Relaxed structures: Co3Ag on amorphous Al2O3

The learned potential PET-MAD made the oxide and the electrode by melting and quenching. DFT then relaxed the atoms toward forces of 0.1 eV/Å.

A periodic stack of oxide and electrode (Ag24Al58Co72O87), relaxed in r2SCAN:
241
Lattice="10.5 0 0 0 10.5 0 0 0 27.7931" pbc="T T T"
O 8.849 2.335 0.155
O 0.736 6.656 0.321
O 8.75 8.265 0.338
Al 1.508 2.98 0.45
O 6.326 6.641 0.37
O 8.968 5.758 0.51
Al 8.37 10.078 0.473
O 4.3 10.158 0.466
Al 4.614 1.293 0.745
O 3.3 2.516 0.667
O 0.111 3.936 1.099
Al 5.027 5.693 1.071
O 1.726 9.39 1.063
Al 7.366 7.7 1.26
O 0.906 1.44 1.415
O 3.426 6.308 1.434
O 6.89 9.325 1.509
Al 10.39 5.598 1.683
Al 9.111 2.251 1.917
O 8.504 0.562 1.986
O 5.763 1.377 2.069
O 5.72 4.905 2.437
O 7.776 3.378 2.462
Al 6.85 0.042 2.771
Al 1.937 9.428 2.786
O 1.071 6.168 2.899
O 7.321 6.953 2.859
Al 7.61 5.102 3.021
Al 2.763 6.445 3.05
Al 0.93 1.23 3.193
Al 6.375 2.561 3.222
O 9.341 5.468 3.263
O 2.626 0.448 3.409
O 10.136 2.438 3.369
O 0.335 9.981 3.469
O 2.68 8.096 3.711
O 3.281 5.07 4.009
O 6 9.397 4.043
Al 5.102 4.881 4.112
O 7.142 1.239 4.161
O 5.036 3.088 4.243
Al 6.542 7.711 4.233
Al 0.057 6.096 4.379
O 6.95 4.692 4.643
O 5.183 6.636 4.63
O 1.327 1.89 5.027
Al 10.47 3.002 5.008
Al 0.016 9.433 5.119
Al 2.558 0.684 5.192
O 0.372 7.658 5.181
O 0.729 4.641 5.252
Al 2.509 4.799 5.631
Al 2.343 8.135 5.566
Al 5.263 9.97 5.604
O 4.21 0.91 5.745
O 7.556 7.779 5.668
Al 7.782 1.225 5.808
O 8.939 2.678 5.812
O 1.671 9.767 5.805
Al 4.822 2.596 5.946
O 9.111 10.208 5.854
Al 7.657 3.926 6.084
O 4.154 8.662 6.063
O 2.812 6.499 6.162
Al 4.556 6.946 6.307
O 3.588 3.719 6.414
O 6.529 2.595 6.481
O 6.702 10.387 6.553
Al 7.972 9.17 6.777
O 8.418 5.237 6.882
Al 7.472 6.649 7.149
O 5.779 6.248 7.263
O 7.954 8.049 8.099
Ag 10.047 4.5 8.336
Ag 0.205 9.535 8.717
Ag 2.141 3.676 8.995
Ag 2.628 7.999 9.005
Ag 6.563 1.419 9.065
Ag 10.188 1.81 9.301
Ag 3.83 1.532 9.43
Ag 5.323 6.988 9.395
Co 0.577 6.632 9.696
Ag 4.945 4.203 9.841
Co 7.803 8.047 10.132
Co 8.383 10.379 10.125
Ag 8.021 3.403 10.321
Co 9.056 5.865 10.428
Co 4.208 9.471 10.422
Co 2.007 10.332 10.463
Co 2.432 5.71 10.71
Co 0.245 4.174 10.788
Co 10.04 8.378 10.906
Co 1.574 2.018 11.204
Co 6.875 5.63 11.328
Co 6.122 10.317 11.28
Co 10.282 0.137 11.379
Co 5.708 2.247 11.43
Co 3.958 7.358 11.385
Co 1.874 8.244 11.698
Co 3.122 3.68 11.771
Co 6.17 7.875 11.877
Co 3.682 1.026 11.959
Co 7.906 1.341 12.09
Co 0.357 6.366 12.102
Co 8.527 7.13 12.243
Co 8.13 9.453 12.31
Co 4.839 5.195 12.442
Co 10.208 2.324 12.512
Co 9.046 4.562 12.553
Co 4.061 9.331 12.811
Co 1.674 10.38 12.843
Co 6.719 3.784 12.94
Co 1.117 4.287 12.894
Co 2.64 6.22 12.957
Co 0.026 8.513 13.294
Co 5.771 0.83 13.364
Co 4.528 2.78 13.482
Co 9.759 0.229 13.642
Co 2.01 2.221 13.612
Co 4.624 7.154 13.738
Co 6.891 6.489 13.796
Co 6.129 9.027 13.981
Co 8.437 2.481 14.052
Co 9.461 6.247 14.176
Co 2.289 8.306 14.201
Co 3.069 4.389 14.34
Co 3.421 0.502 14.405
Co 8.374 8.382 14.419
Co 7.668 0.263 14.546
Co 1.151 5.968 14.661
Co 10.368 3.649 14.79
Co 7.95 4.655 14.842
Co 5.333 4.793 14.808
Co 6.373 2.66 15.228
Co 1.002 10.226 15.157
Co 4.262 8.925 15.512
Co 3.352 6.548 15.556
Co 0.073 7.846 15.638
Co 5.442 0.526 15.736
Co 9.752 1.379 15.706
Co 3.885 2.541 15.745
Co 1.584 1.889 15.873
Co 5.763 6.956 15.866
Co 8.219 6.866 16.217
Co 9.17 9.626 16.228
Co 1.804 4.227 16.251
Co 6.834 9.063 16.28
Co 10.038 5.34 16.424
Co 8.338 3.168 16.572
Co 2.028 8.705 16.62
Co 3.208 0.28 16.719
Co 7.587 0.962 16.752
Co 6.71 4.944 16.799
Co 1.575 6.467 16.992
Co 0.023 3.067 17.294
Ag 4.107 4.818 17.44
Ag 5.619 2.469 17.839
Ag 0.444 0.303 17.875
Ag 3.982 7.599 18.013
Ag 10.057 7.8 18.185
Ag 2.679 2.329 18.299
Ag 5.366 10.063 18.267
Ag 6.736 7.313 18.361
Ag 8.718 5.098 18.567
Ag 8.176 9.851 18.725
Ag 1.214 4.704 18.844
Ag 8.198 2.247 19.062
Ag 2.698 9.879 19.12
Ag 0.307 2.287 19.934
O 2.17 5.952 20.472
O 9.841 7.353 20.484
O 5.015 4.469 20.728
O 8.096 4.647 20.759
O 6.437 1.866 20.979
Al 6.598 5.361 21.109
O 6.782 7.115 21.057
O 7.873 9.512 21.054
Al 0.737 6.632 21.213
Al 3.539 5.319 21.297
Al 8.49 7.924 21.41
Al 9.456 3.883 21.566
Al 6.914 0.317 21.674
Al 5.621 3.111 21.857
Al 5.553 8.054 22.017
O 0.148 5.153 22.142
O 4.129 6.901 22.103
O 5.267 9.825 22.113
O 1.352 7.684 22.522
O 2.889 4.324 22.698
O 6.194 4.668 22.812
O 4.661 2.176 23.044
O 8.985 3.217 23.061
O 9.037 7.559 23.11
Al 4.483 0.352 23.318
O 7.403 0.714 23.253
Al 2.84 7.106 23.448
Al 1.237 4.715 23.454
O 6.375 7.599 23.521
O 2.771 0.766 23.748
Al 2.995 2.706 23.75
Al 8.252 1.999 23.968
Al 5.821 5.948 23.964
Al 0.152 7.548 24.001
O 1.309 3.125 24.196
O 1.467 6.215 24.385
O 3.237 8.644 24.353
O 4.215 6.283 24.62
Al 7.955 7.553 24.572
O 0.416 9.313 24.553
Al 2.064 9.953 24.728
O 5.235 0.351 24.936
O 9.604 1.323 24.959
O 7.053 2.482 25.227
O 8.02 9.262 25.164
Al 5.358 2.074 25.274
O 3.876 3.038 25.302
O 7.027 6.062 25.288
Al 9.559 10.119 25.44
Al 0.18 2.67 25.483
O 9.578 7.209 25.541
Al 4.235 7.748 25.585
Al 6.48 9.888 25.823
O 9.936 4.109 26.019
O 5.629 8.46 26.179
O 2.144 10.153 26.471
O 1.105 1.988 26.815
Al 6.559 5.466 26.84
Al 7.28 2.26 27.046
Al 3.836 3.524 27.03
O 3.128 7.581 26.957
O 7.26 0.401 27.068
O 5.387 2.204 27.137
O 9.902 10.244 27.192
O 7.373 4.053 27.291
O 4.872 4.938 27.268
Al 9.727 7.069 27.276
O 2.313 4.463 27.352
Al 9.167 4.083 27.547
Al 0.962 0.377 27.716
Al 2.354 6.173 27.707
Al 3.032 9.22 27.684

A periodic stack of oxide and electrode (Ag24Al58Co72O87), relaxed in r2SCAN:
241
Lattice="10.5 0 0 0 10.5 0 0 0 27.9269" pbc="T T T"
O 9.54 1.358 0.015
O 1.943 2.099 0.307
O 6.771 2.911 0.261
O 6.443 7.99 0.535
Al 7.878 1.628 0.807
O 1.8 10.108 0.801
Al 1.747 8.261 0.94
Al 10.429 10.299 0.99
O 4.713 4.024 1.071
Al 6.5 4.608 1.121
O 3.669 8.267 1.09
O 10.327 3.564 1.196
Al 0.995 5.073 1.336
Al 2.011 1.133 1.742
O 0.064 8.65 1.75
O 1.748 6.725 1.871
O 9.902 5.772 1.984
O 6.118 6.036 2.247
Al 6.761 7.661 2.298
O 8.186 1.126 2.405
Al 9.239 4.201 2.406
O 0.407 0.883 2.456
Al 3.717 3.689 2.49
O 7.506 4.12 2.473
O 2.168 4.464 2.565
O 3.278 1.913 2.798
Al 10.085 7.316 2.783
Al 3.951 8.379 2.835
O 8.335 7.756 3.119
O 5.665 8.814 3.098
Al 9.532 1.43 3.436
Al 2.111 5.955 3.626
O 3.178 9.759 3.674
O 9.584 3.186 3.814
Al 6.461 5.023 3.82
O 4.678 4.284 3.867
O 3.582 7 3.917
Al 3.741 0.915 4.166
O 0.656 6.848 4.165
O 5.49 0.837 4.561
O 8.614 5.625 4.67
Al 5.922 9.608 4.708
O 6.33 6.638 4.774
Al 8.03 7.301 4.907
O 9.404 0.661 5.01
O 6.95 3.693 5.007
O 2.135 4.656 5.117
Al 8.71 3.996 5.167
Al 4.713 7.005 5.392
O 7.411 9.096 5.364
Al 3.846 4.352 5.528
Al 6.106 2.258 5.583
Al 2.916 9.383 5.551
O 2.907 0.659 5.714
O 4.627 8.779 5.667
O 9.466 7.984 5.832
Al 0.538 7.185 5.928
Al 8.989 9.665 5.971
O 4.441 2.757 6.07
O 1.772 8.355 6.189
O 9.784 3.256 6.397
O 4.337 5.718 6.415
Al 0.963 4.167 6.458
Al 9.113 1.587 6.616
O 7.358 1.708 6.624
O 0.404 5.746 6.902
Al 3.267 1.77 7.115
O 1.927 2.94 7.246
O 9.433 0.06 7.397
Ag 6.375 2.152 8.713
Ag 6.249 9.795 8.781
Ag 9.835 6.01 8.931
Ag 5.975 6.962 9.03
Co 1.688 2.253 9.137
Ag 3.795 8.734 9.062
Co 3.87 0.99 9.279
Ag 9.33 3.014 9.421
Ag 8.804 0.156 9.558
Co 1.835 10.352 9.685
Co 3.549 6.239 10.09
Co 5.406 4.626 10.202
Co 1.605 7.887 10.16
Co 8.173 8.052 10.253
Co 7.703 5.64 10.516
Co 3.174 3.864 10.614
Co 1.353 5.612 10.655
Co 4.913 2.259 10.869
Co 7.175 3.291 10.943
Co 6.636 0.704 11.014
Co 0.324 1.035 11.042
Co 0.895 3.396 10.963
Co 10.255 9.058 11.116
Co 6.047 8.698 11.23
Co 2.586 1.591 11.297
Co 4.238 10.315 11.317
Co 9.768 6.657 11.445
Co 9.287 4.305 11.736
Co 5.35 6.324 11.741
Co 3.561 8.003 11.722
Co 8.741 1.751 11.9
Co 1.897 9.771 11.942
Co 8.155 9.703 12.075
Co 3.068 5.649 12.368
Co 7.561 7.24 12.431
Co 1.319 7.435 12.445
Co 4.84 3.917 12.512
Co 7.039 4.875 12.728
Co 6.513 2.202 12.891
Co 0.78 5.077 12.896
Co 0.263 2.602 13.017
Co 2.535 3.363 12.989
Co 4.223 1.52 13.092
Co 5.963 10.303 13.089
Co 10.2 0.107 13.152
Co 9.659 8.171 13.349
Co 5.386 7.965 13.464
Co 1.889 0.961 13.62
Co 3.609 9.685 13.613
Co 9.11 5.819 13.747
Co 8.618 3.325 13.851
Co 8.056 0.794 14.053
Co 4.801 5.615 14.132
Co 3.046 7.379 14.094
Co 1.289 9.113 14.244
Co 7.504 8.834 14.302
Co 6.44 3.751 14.702
Co 6.926 6.474 14.672
Co 0.722 6.761 14.686
Co 4.136 3.271 14.84
Co 2.466 5.074 14.771
Co 5.871 1.413 14.99
Co 10.079 1.744 15.042
Co 0.158 4.247 14.973
Co 1.867 2.621 15.271
Co 5.319 9.614 15.264
Co 9.559 9.671 15.255
Co 3.591 0.921 15.369
Co 4.762 7.406 15.723
Co 9.078 7.393 15.677
Co 2.997 9.134 15.912
Co 1.19 0.304 16.016
Co 7.904 2.215 16.057
Co 7.334 10.321 16.213
Ag 8.421 4.86 16.25
Co 2.557 6.849 16.452
Co 6.862 8.018 16.54
Co 0.685 8.382 16.503
Ag 5.505 5.092 16.705
Co 0.338 5.891 16.841
Co 9.433 0.631 16.974
Ag 2.842 4.103 17.321
Ag 5.297 2.342 17.369
Ag 0.157 2.948 17.453
Ag 4.986 9.983 17.825
Ag 2.773 1.287 17.966
Ag 8.964 8.722 18.101
Ag 4.682 7.216 18.367
Ag 7.647 3.479 18.489
Ag 7.417 6.33 18.527
Ag 2.428 8.926 18.508
Ag 7.406 0.699 18.654
Ag 0.401 0.254 18.918
Ag 2.01 6.161 18.968
Ag 9.893 5.065 19.132
Ag 5.106 4.521 19.276
Al 2.963 0.997 20.661
O 4.304 2.289 20.848
O 7.455 8.916 20.887
O 7.203 1.336 21.016
O 1.754 10.243 20.968
O 9.689 3.852 21.215
O 9.626 1.094 21.408
O 1.914 2.437 21.393
O 4.341 4.885 21.381
Al 8.567 2.524 21.471
Al 5.533 1.337 21.642
Al 8.278 10.294 21.562
O 4.383 10.456 21.571
Al 3.354 3.497 21.773
Al 7.035 7.625 21.917
Al 0.405 0.018 21.971
Al 0.714 3.591 22.01
O 5.191 7.646 22.03
O 6.949 5.781 22.294
O 9.744 9.239 22.301
O 1.922 4.837 22.361
Al 5.156 5.922 22.411
Al 4.304 9.067 22.61
O 8.026 3.026 23.139
O 7.848 0.058 23.29
O 5.753 1.895 23.273
Al 7.859 4.782 23.481
O 3.596 3.36 23.603
O 7.624 7.921 23.563
O 0.779 0.427 23.69
O 0.325 3.203 23.745
O 2.873 9.007 23.721
Al 2.873 4.947 23.836
Al 8.915 9.137 23.895
Al 7.378 1.555 24.144
O 4.42 5.854 24.059
O 5.247 9.408 24.102
O 9.269 5.405 24.357
Al 1.385 9.497 24.526
Al 0.09 1.726 24.662
Al 4.742 2.428 24.652
Al 6.573 8.556 24.833
O 10.427 8.571 24.845
Al 0.174 4.534 24.894
O 6.947 4.865 25.036
O 1.742 5.405 25.122
Al 3.826 9.859 25.14
O 3.672 1.142 25.224
O 8.972 1.295 25.226
O 6.246 1.561 25.592
Al 5.314 5.537 25.633
O 7.942 9.349 25.601
O 6.175 7.224 25.947
O 4.734 3.81 26.043
O 2.208 9.93 26.025
O 1.077 2.03 26.053
Al 8.423 5.104 26.119
O 9.809 3.991 26.381
Al 10.267 8.042 26.536
Al 8.684 0.178 26.637
O 4.867 9.431 26.609
Al 2.542 1.161 26.734
O 8.989 6.835 26.677
Al 2.265 6.004 26.767
O 4.001 6.46 26.823
Al 5.71 0.488 26.901
O 1.327 7.489 27.212
Al 7.374 7.144 27.265
O 9.839 9.511 27.373
O 4.372 1.39 27.649
Al 0.373 2.895 27.564
Al 5.062 2.999 27.596
O 7.194 5.402 27.586
Al 4.753 7.948 27.624
O 7.231 0.295 27.735
O 1.581 4.715 27.664

A periodic stack of oxide and electrode (Ag24Al58Co72O87), relaxed in r2SCAN:
241
Lattice="10.5 0 0 0 10.5 0 0 0 28.1273" pbc="T T T"
O 8.454 8.556 0.216
O 6.194 0.176 0.441
O 0.716 0.808 0.38
O 5.845 7.552 0.521
O 8.373 2.037 0.595
Al 6.555 5.981 0.653
Al 9.532 7.288 0.846
Al 6.756 9.005 0.787
Al 9.899 1.543 1.261
Al 3.511 6.077 1.321
Al 2.22 1.469 1.361
O 5.076 5.095 1.383
O 8.1 6.398 1.615
Al 2.053 8.8 1.573
Al 7.201 1.019 1.824
O 0.544 7.757 1.805
O 3.202 2.84 2.006
O 6.104 2.292 2.273
Al 4.877 3.471 2.328
O 2.231 5.271 2.331
O 3.319 7.677 2.251
O 2.379 10.409 2.305
O 0.697 2.178 2.434
O 7.026 9.683 2.461
O 8.984 0.868 2.652
Al 1.121 6.472 3.005
O 10.089 5.69 3.325
Al 8.347 6.034 3.272
Al 2.445 3.658 3.429
Al 10.249 1.346 3.768
O 4.192 4.202 3.84
O 7.944 4.462 3.947
Al 2.417 0.259 4.046
Al 6.978 8.954 4.044
Al 3.696 7.797 4.076
O 8.19 7.542 4.186
O 5.559 7.9 4.229
O 1.803 7.383 4.341
O 2.74 1.954 4.397
O 0.704 0.054 4.56
Al 9.964 4.395 4.557
O 1.294 4.346 4.703
O 3.462 9.504 4.675
O 9.836 2.63 4.834
Al 4.425 4.841 5.443
O 3.939 6.553 5.446
O 7.074 10.155 5.399
O 5.487 2.333 5.536
Al 7.5 4.301 5.673
Al 3.799 2.161 5.834
O 6.067 5.308 5.942
O 9.044 5.369 5.926
Al 8.733 7.147 5.879
Al 5.597 7.168 5.926
Al 1.346 7.389 6.066
O 10.167 8.118 6.057
Al 6.74 1.335 6.172
Al 0.304 9.805 6.187
O 3.348 3.808 6.416
O 7.916 2.719 6.457
Al 1.64 4.349 6.516
Al 3.529 9.612 6.496
Al 9.678 2.26 6.617
O 7.225 7.679 6.582
O 1.868 8.988 6.706
O 9.838 0.55 6.849
O 3.365 0.791 6.78
O 4.972 8.668 6.842
O 1.522 5.994 7.008
O 0.462 3.27 7.183
Al 6.669 9.326 7.162
O 6.43 0.505 7.67
Ag 2.102 1.357 8.621
Ag 2.908 6.897 8.871
Ag 6.658 4.944 9.128
Ag 9.84 0.297 9.44
Ag 9.291 5.602 9.398
Ag 5.633 7.642 9.401
Ag 4.988 2.695 9.516
Ag 8.187 8.508 9.458
Co 6.492 0.031 9.57
Ag 0.147 3.193 9.607
Ag 7.854 2.326 9.696
Ag 1.436 9.092 10.046
Ag 3.853 0.235 10.348
Co 2.696 3.146 10.622
Ag 4.399 5.398 10.673
Ag 1.496 5.621 10.845
Co 1.384 1.212 11.064
Ag 9.937 7.478 11.174
Ag 3.781 8.188 11.275
Co 8.112 0.013 11.494
Co 5.95 1.169 11.545
Co 6.389 3.78 11.54
Co 8.836 3.878 11.493
Ag 7.272 6.404 11.534
Co 6.194 9.246 11.562
Co 9.763 1.704 11.725
Co 0.911 3.46 12.245
Co 10.317 9.759 12.401
Co 2.18 10.094 12.489
Co 7.664 2.09 12.63
Co 1.521 7.837 12.642
Co 3.095 1.796 12.671
Co 3.284 4.126 12.726
Co 9.713 5.407 12.867
Co 8.165 8.569 12.863
Co 4.587 10.447 13.028
Co 3.496 6.505 13.135
Co 5.263 2.696 13.237
Co 5.493 5.385 13.294
Co 0.844 1.351 13.469
Co 7.521 4.313 13.545
Co 1.442 5.48 13.54
Co 5.706 7.873 13.514
Co 6.837 10.315 13.72
Co 9.62 3.149 13.89
Co 9.117 0.498 14.003
Co 10.231 7.517 13.956
Co 3.255 8.705 13.989
Co 8.032 6.579 14.2
Co 1.42 3.425 14.588
Co 0.776 9.64 14.641
Co 2.759 0.449 14.77
Co 7.534 2.127 14.921
Co 3.808 4.901 14.886
Co 5.335 1.208 15.046
Co 3.514 2.617 14.955
Co 1.874 7.108 15.108
Co 8.781 8.893 15.091
Co 10.285 5.464 15.209
Co 5.762 3.612 15.372
Co 4.258 7.119 15.414
Co 4.935 9.529 15.362
Co 10.471 1.731 15.634
Co 6.266 5.837 15.561
Co 8.229 4.327 15.756
Co 6.677 8.138 15.791
Co 7.329 0.092 16.078
Co 2.053 4.987 16.337
Co 2.838 8.975 16.331
Co 0.169 8.101 16.358
Co 8.65 6.673 16.519
Co 9.609 10.456 16.683
Co 1.95 2.425 16.795
Co 10.468 3.742 16.797
Co 1.441 0.161 16.866
Co 3.815 0.858 16.893
Co 8.467 2.304 17.09
Co 4.124 3.285 17.104
Co 6.094 1.859 17.232
Co 4.428 5.542 17.282
Co 6.523 4.115 17.5
Co 0.276 6.042 17.52
Co 2.539 7.002 17.517
Co 4.864 7.881 17.501
Co 8.209 8.783 17.478
Co 5.618 10.086 17.585
Co 6.736 6.397 17.858
Co 8.742 4.731 18.019
Co 7.754 0.404 18.434
Ag 0.142 1.727 18.608
Ag 0.346 9.073 18.72
Ag 2.063 4.167 18.763
Ag 3.173 9.561 18.852
Ag 8.982 6.996 19.276
Ag 6.586 8.581 19.417
Ag 1.321 6.633 19.802
O 8.879 1.107 20.13
Al 8.316 10.001 20.88
Al 7.977 2.179 21.188
O 10.047 9.401 21.232
O 6.777 3.479 21.34
O 2.491 9.723 21.277
O 4.598 1.441 21.534
O 2.89 6.64 21.473
O 1.196 1.717 21.646
O 5.1 8.823 21.695
Al 0.943 10.358 21.738
O 7.197 0.656 21.826
O 3.451 3.651 21.835
O 9.117 3.345 21.945
O 6.506 6.003 21.908
O 9.347 6.135 21.874
Al 3.332 8.3 21.879
Al 2.942 1.886 22.006
Al 5.202 3.118 21.956
Al 5.562 0.046 22.117
Al 7.905 4.944 22.062
Al 9.559 7.887 22.125
O 7.922 8.582 22.147
Al 6.404 7.677 22.216
Al 2.682 5.194 22.422
Al 0.244 3.051 22.502
O 0.976 4.681 22.773
O 0.801 10.098 23.46
Al 10.123 5.76 23.603
O 0.108 7.525 23.552
O 3.082 8.122 23.631
O 2.932 1.428 23.72
O 5.342 2.97 23.731
O 5.325 0.034 23.839
O 8.24 5.297 23.891
O 3.599 5.437 23.953
O 5.993 7.631 23.978
O 0.296 2.419 24.141
Al 1.431 8.542 24.41
Al 1.428 0.869 24.534
Al 4.314 7.041 24.519
Al 4.517 1.51 24.619
Al 4.675 4.247 24.795
Al 7.067 6.356 24.762
O 10.489 5.199 25.335
O 5.622 5.574 25.381
Al 5.522 9.531 25.354
O 1.997 9.88 25.552
O 3.824 2.989 25.66
Al 0.204 3.298 25.721
O 1.732 7.261 25.768
O 8.283 6.935 25.942
O 4.386 8.174 25.934
O 7.073 9.392 26.041
O 4.747 0.487 26.088
O 1.226 1.655 26.191
O 10.073 9.476 26.428
O 9.132 3.509 26.529
Al 8.542 8.697 26.518
Al 9.019 5.393 26.612
Al 2.605 2.632 26.819
Al 1.269 5.847 26.778
O 1.544 4.047 26.868
Al 2.91 8.02 26.866
Al 1.002 10.283 27.01
O 6.098 2.635 27.222
Al 7.68 3.16 27.531
Al 5.162 1.246 27.6
O 7.53 4.964 27.69
O 10.223 6.178 27.75
O 2.782 6.449 27.864
O 3.349 1.584 28.032
O 2.158 9.143 28

A periodic stack of oxide and electrode (Ag24Al58Co72O87), relaxed in r2SCAN:
241
Lattice="10.5 0 0 0 10.5 0 0 0 27.686" pbc="T T T"
O 8.141 0.245 0.193
O 7.958 2.841 0.426
Al 4.8 5.026 0.483
Al 7.536 6.942 0.593
O 5.216 3.251 0.683
O 5.77 6.442 0.7
O 3.071 5.189 0.946
O 4.473 0.598 1.044
O 3.636 8.399 1.047
Al 1.995 7.497 1.204
Al 2.813 10.065 1.238
Al 0.642 1.997 1.342
O 0.538 6.287 1.264
O 6.889 8.447 1.588
Al 6.784 3.066 1.651
O 1.471 3.408 1.846
Al 8.402 0.582 1.861
O 2.05 1.033 1.935
Al 5.19 7.928 1.892
O 1.355 9.045 1.945
O 8.294 6.587 2.253
O 6.869 1.371 2.448
O 9.763 1.646 2.389
Al 2.017 5.005 2.469
O 9.123 9.629 2.54
Al 5.259 0.644 2.643
O 6.573 4.381 2.712
Al 9.954 6.174 2.685
O 2.455 6.744 2.825
Al 8.09 8.27 2.912
Al 2.627 2.386 3.078
O 5.108 9.458 3.079
O 5.075 6.885 3.417
Al 0.309 9.096 3.42
O 3.166 4.066 3.523
O 0.457 5.072 3.616
O 4.217 1.645 3.66
O 9.812 7.607 3.817
Al 6.316 5.614 3.891
Al 10.241 1.507 4.071
O 1.397 2.026 4.32
Al 3.273 7.211 4.318
O 7.379 8.335 4.57
O 10.396 10.344 4.629
Al 5.738 9.064 4.706
O 1.743 8.447 4.793
O 8.914 2.066 5.067
O 7.731 5.765 5.097
Al 3.76 4.44 5.152
O 5.958 0.26 5.265
O 5.401 4.956 5.276
Al 0.916 5.122 5.327
O 2.63 5.819 5.39
Al 8.79 7.217 5.416
O 4.23 8.399 5.42
Al 4.621 1.614 5.478
Al 7.351 1.343 5.799
O 3.137 0.577 6.031
O 6.163 2.614 5.952
O 3.452 2.96 6.022
Al 2.866 9.364 6.037
Al 1.88 2.031 6.075
O 10.407 6.336 6.052
O 0.781 3.629 6.222
Al 6.883 4.392 6.284
Al 0.741 7.855 6.301
O 9.626 8.591 6.417
Al 9.789 10.357 6.351
Al 9.762 2.768 6.632
O 0.349 1.261 6.812
O 8.258 0.423 6.941
O 8.394 3.728 7.01
O 1.873 8.688 7.295
Ag 6.683 6.205 8.369
Ag 5.552 8.829 8.715
Ag 6.094 3.563 8.754
Ag 7.939 10.391 9.177
Ag 3.562 2.454 9.254
Ag 8.939 4.222 9.309
Ag 1.011 3.181 9.546
Ag 8.975 7.668 9.547
Ag 1.719 8.587 9.524
Ag 0.758 5.857 9.629
Co 4.502 5.612 9.951
Co 5.707 1.256 10.156
Co 3.745 10.343 10.342
Co 9.688 1.624 10.482
Co 6.477 7.257 10.739
Co 1.516 0.643 10.882
Co 7.008 4.99 10.923
Co 4.253 8.022 10.886
Co 7.508 2.605 11.012
Co 6.071 9.689 11.136
Co 5.201 3.478 11.206
Co 10.111 9.697 11.2
Co 3.007 4.202 11.483
Co 9.17 5.873 11.54
Co 2.538 6.543 11.479
Co 0.367 7.517 11.624
Co 7.999 0.391 11.682
Co 3.586 1.773 11.815
Co 9.424 3.541 12.007
Co 8.089 8.533 11.954
Co 2.2 9.05 11.966
Co 1.275 2.749 12.112
Co 5.034 5.725 12.143
Co 5.899 1.563 12.464
Co 0.796 5.083 12.465
Co 4.294 9.938 12.607
Co 10.249 1.046 12.698
Co 7.37 6.292 12.944
Co 5.868 8.064 12.905
Co 2.012 0.677 13.239
Co 3.726 7.558 13.225
Co 6.901 4.008 13.253
Co 8.181 1.958 13.403
Co 3.018 5.311 13.543
Co 9.51 7.475 13.479
Co 0.517 9.312 13.6
Co 4.638 3.554 13.656
Co 8.774 10.014 13.799
Co 6.415 10.196 13.785
Co 9.287 5.077 13.878
Co 1.391 7.12 13.917
Co 4.112 1.189 14.115
Co 2.374 2.92 14.252
Co 10.306 2.934 14.282
Co 5.295 5.985 14.422
Co 2.929 9.341 14.477
Co 7.542 8.061 14.563
Co 6.241 1.957 14.753
Co 1.075 4.921 14.84
Co 0.363 0.68 15.036
Co 7.521 5.75 15.299
Co 5.239 8.352 15.274
Co 8.048 3.389 15.387
Co 3.254 7.053 15.475
Co 8.68 1.132 15.667
Co 9.754 6.861 15.69
Co 5.826 4.104 15.845
Co 3.438 4.734 15.791
Co 1.212 8.581 15.844
Co 9.489 9.178 15.819
Co 2.53 0.689 15.853
Co 4.914 0.073 15.97
Co 7.187 9.93 16.044
Co 4.139 2.467 16.142
Co 9.728 4.67 16.305
Ag 1.289 2.918 16.686
Co 1.311 6.233 16.741
Co 5.407 6.379 16.747
Co 7.553 7.566 16.825
Co 6.51 1.629 16.935
Co 3.255 9.116 16.952
Ag 0.514 0.444 17.696
Co 3.363 6.938 17.796
Ag 8.948 2.495 17.909
Ag 7.547 4.955 17.861
Co 9.42 6.809 18.071
Ag 5.782 9.035 18.1
Ag 3.883 0.941 18.332
Ag 2.987 4.42 18.393
Ag 1.041 8.336 18.424
Ag 8.725 9.457 18.389
Ag 5.447 3.389 18.558
Ag 0.263 4.528 18.702
Ag 6.826 0.905 19.336
Ag 5.492 6.415 19.353
Ag 3.595 8.771 19.653
O 9.349 6.333 20.085
Al 9.805 8.007 20.529
O 10.493 0.78 20.61
O 2.888 0.492 20.81
Al 1.275 10.277 21.112
O 1.007 8.461 21.161
O 7.727 1.88 21.28
Al 9.089 5.067 21.262
O 10.07 3.535 21.438
Al 9.443 1.806 21.473
O 7.358 4.638 21.48
Al 3.541 1.864 21.645
O 4.926 3.033 21.587
O 8.721 8.656 21.675
Al 6.665 3.072 21.944
O 6.098 7.411 21.911
O 2.539 3.309 22.016
O 0.775 5.908 21.968
Al 1.053 4.18 22.214
Al 1.932 7.262 22.275
O 3.323 5.963 22.421
O 3.44 8.414 22.452
Al 4.037 4.327 22.574
Al 7.282 8.665 22.591
Al 7.127 6.059 22.751
O 8.905 5.822 22.885
Al 4.63 7.092 22.933
O 1.464 10.457 22.919
O 4 1.013 23.209
O 9.406 1.206 23.233
O 5.598 5.231 23.203
Al 3.145 9.954 23.243
O 6.762 10.157 23.224
O 6.576 2.375 23.688
Al 7.698 0.958 23.811
Al 10.422 6.104 23.786
O 0.645 4.41 23.907
O 1.141 7.473 23.985
O 7.34 7.516 23.987
Al 0.329 0.599 24.078
Al 4.922 2.048 24.331
O 4.174 3.64 24.275
O 4.8 6.972 24.766
O 3.108 9.333 24.908
O 1.005 1.973 25.015
Al 5.057 5.144 25.009
Al 0.267 3.565 25.358
O 9.754 6.019 25.441
Al 1.514 8.499 25.435
Al 6.423 7.487 25.486
O 0.578 10.044 25.491
O 8.008 0.668 25.556
O 6.715 5.483 25.716
O 9.052 3.346 25.781
O 4.757 1.245 25.942
Al 8.375 5.012 26.084
O 5.739 9.232 26.136
Al 4.171 9.999 26.141
Al 1.421 0.998 26.476
O 4.141 4.82 26.509
Al 7.413 9.764 26.632
O 0.968 4.571 26.682
O 7.698 7.986 26.748
Al 8.684 1.817 26.901
O 1.337 7.516 26.946
Al 0.059 6.147 27.124
O 2.65 10.345 27.14
O 2.668 2.456 27.155
Al 2.578 4.227 27.199
O 0.022 1.573 27.444
Al 4.313 1.934 27.563
O 8.786 5.746 27.638
